Relaxed structures: R-3m CdCl2(0001) on P63/mmc MoS2(0001)

3 cells of CdCl2(0001) on 4 of MoS2(0001), with [1-100] along [11-20]; the film is strained by −4.5% and −4.5% in the plane and +4.9% along its normal. The learned potential PET-MAD placed the film on the substrate, for up to three pairs of terminations. DFT then relaxed up to 6 Å on each side of the interface, with the rest of the substrate held and the rest of the film rigid, and the same atoms of each slab alone.

The interface (12 Cd, 24 Cl, 16 Mo and 32 S atoms), relaxed in r2SCAN+rVV10:
84
Lattice="6.3495 0 0 -3.1748 5.4989 0 0 0 60.48" pbc="T T F"
S 1.586 0.918 7.124
S 4.761 0.918 7.124
S -0.001 3.667 7.124
S 3.174 3.667 7.124
Mo -0.002 1.833 8.679
Mo 3.173 1.833 8.679
Mo -1.59 4.583 8.679
Mo 1.585 4.583 8.679
S 1.585 0.918 10.235
S 4.76 0.918 10.235
S -0.002 3.668 10.235
S 3.173 3.668 10.235
S 0 1.833 13.285
S 3.175 1.833 13.285
S -1.587 4.582 13.285
S 1.587 4.582 13.285
Mo 1.587 0.916 14.84
Mo 4.762 0.916 14.84
Mo 0 3.666 14.84
Mo 3.175 3.666 14.84
S 0 1.833 16.396
S 3.175 1.833 16.396
S -1.587 4.582 16.396
S 1.587 4.582 16.396
S 1.587 0.916 19.486
S 4.762 0.916 19.486
S 0 3.666 19.486
S 3.175 3.666 19.486
Mo 0 1.833 21.042
Mo 3.175 1.833 21.042
Mo -1.587 4.582 21.042
Mo 1.587 4.582 21.042
S 1.587 0.916 22.597
S 4.762 0.916 22.597
S 0 3.666 22.597
S 3.175 3.666 22.597
S 0.002 1.831 25.655
S 3.174 1.831 25.654
S -1.583 4.579 25.653
S 1.59 4.584 25.654
Mo 1.587 0.912 27.209
Mo 4.763 0.919 27.209
Mo 0.006 3.664 27.209
Mo 3.177 3.665 27.207
S 0.002 1.831 28.768
S 3.169 1.832 28.76
S -1.581 4.574 28.76
S 1.593 4.587 28.761
Cl 4.24 1.768 32.065
Cl 1.053 3.598 32.063
Cl -2.125 5.447 32.066
Cd 2.115 1.772 33.588
Cd -1.06 3.604 33.584
Cd 2.114 5.436 33.593
Cl -0.002 1.774 35.117
Cl 3.174 3.603 35.112
Cl -0.004 5.436 35.113
Cl 2.112 1.772 38.126
Cl -1.062 3.605 38.126
Cl 2.112 5.438 38.126
Cd -0.005 1.773 39.657
Cd 3.17 3.606 39.657
Cd -0.005 5.439 39.657
Cl 4.23 1.775 41.187
Cl 1.055 3.608 41.187
Cl -2.12 5.441 41.187
Cl -0.004 1.772 44.199
Cl 3.171 3.605 44.199
Cl -0.004 5.438 44.199
Cd 4.229 1.773 45.731
Cd 1.054 3.606 45.731
Cd -2.121 5.439 45.731
Cl 2.113 1.775 47.261
Cl -1.061 3.608 47.261
Cl 2.113 5.441 47.261
Cl 4.223 1.768 50.307
Cl 1.048 3.6 50.307
Cl -2.126 5.434 50.307
Cd 2.109 1.771 51.831
Cd -1.066 3.604 51.831
Cd 2.109 5.437 51.831
Cl -0.007 1.771 53.364
Cl 3.168 3.604 53.364
Cl -0.007 5.437 53.364

The strained slab of R-3m CdCl2(0001) alone (12 Cd and 24 Cl atoms), relaxed in r2SCAN+rVV10:
36
Lattice="6.3495 0 0 -3.1748 5.4989 0 0 0 34.56" pbc="T T F"
Cl 4.227 1.771 6.615
Cl 1.053 3.604 6.615
Cl -2.122 5.437 6.615
Cd 2.112 1.772 8.15
Cd -1.063 3.605 8.15
Cd 2.112 5.438 8.15
Cl -0.003 1.774 9.675
Cl 3.171 3.607 9.675
Cl -0.003 5.44 9.675
Cl 2.112 1.774 12.706
Cl -1.062 3.607 12.706
Cl 2.112 5.44 12.706
Cd -0.005 1.775 14.238
Cd 3.17 3.608 14.238
Cd -0.005 5.441 14.238
Cl 4.23 1.776 15.768
Cl 1.055 3.61 15.768
Cl -2.12 5.442 15.768
Cl -0.004 1.774 18.78
Cl 3.171 3.607 18.78
Cl -0.004 5.44 18.78
Cd 4.229 1.775 20.311
Cd 1.054 3.608 20.311
Cd -2.121 5.441 20.311
Cl 2.113 1.776 21.842
Cl -1.061 3.61 21.842
Cl 2.113 5.442 21.842
Cl 4.223 1.769 24.887
Cl 1.048 3.602 24.887
Cl -2.126 5.435 24.887
Cd 2.109 1.773 26.412
Cd -1.066 3.606 26.412
Cd 2.109 5.439 26.412
Cl -0.007 1.773 27.945
Cl 3.168 3.606 27.945
Cl -0.007 5.439 27.945
